Crystal record: Li5AgIn2Al4Se12 (I-4)

This crystal was modelled from Ag3InAl2Se6 (I-4; itself a constructed crystal) by replacing 83.3% of the Ag by Li in an ordered pattern.

Structure relaxed by HSE06 in a DFT program. Relaxed separately: r2SCAN and the machine-learned potential MACE-MPA-0.

Computing times, on virtual CPUs of a shared Intel Xeon server
Method | k-points | One run
HSE06 | 2×2×2 | 2.5 min on 2 CPUs
r2SCAN | 4×4×4 | 2.5 min on 2 CPUs
r2SCAN+D3(BJ) | 4×4×4 | 2.3 min on 2 CPUs
MACE-MPA-0 | n/a | under 1 s on 1 CPU
One run is the wall time to compute the 24-atom cell from scratch, at fixed geometry with those k-points, plus any analysis of its bands, orbitals and charges, which differs between methods. Semilocal runs correct the energies, forces and stresses of HSE06 for a coarse k-mesh, and a single run's time leaves them out.

The HSE06 k-mesh is coarse, which can put its gap about 0.1 eV off.

data_Li5AgIn2Al4Se12
_symmetry_space_group_name_H-M 'I-4'
_symmetry_Int_Tables_number 82
_cell_length_a 5.937
_cell_length_b 5.937
_cell_length_c 33.392
_cell_angle_alpha 90
_cell_angle_beta 90
_cell_angle_gamma 90
loop_
_atom_site_label
_atom_site_fract_x
_atom_site_fract_y
_atom_site_fract_z
Al1 0 0 0.5
Al2 0.5 0 0.25
Al3 0 0.5 0.0815
Se1 0.256 0.28 0.042
Se2 0.2379 0.2627 0.3788
Se3 0.268 0.2428 0.2101
Ag1 0 0 0
Li1 0 0.5 0.25
Li2 0 0 0.3354
Li3 0.5 0 0.0812
In1 0 0 0.1666

Li has 4 Se at 2.56 to 2.58 Å; Al has 4 Se at 2.39 to 2.40 Å; In has 4 Se at 2.59 Å.

Property | HSE06 | r2SCAN | MACE-MPA-0
Band gap (eV) | 2.92 | 2.34 | n/a
Formation energy (eV/atom) | −1.085 | −1.107 | −0.952
Volume per atom (Å³) | 24.52 | 24.49 | 25.14
Bulk modulus (GPa) | n/a | n/a | 35
Harmonic-mean electron mass (m_e) | n/a | 0.277 | n/a
Harmonic-mean hole mass (m_e) | n/a | 3.64 | n/a

In HSE06 the gap is indirect.

At 0 K, HSE06 finds no imaginary vibration at the zone centre.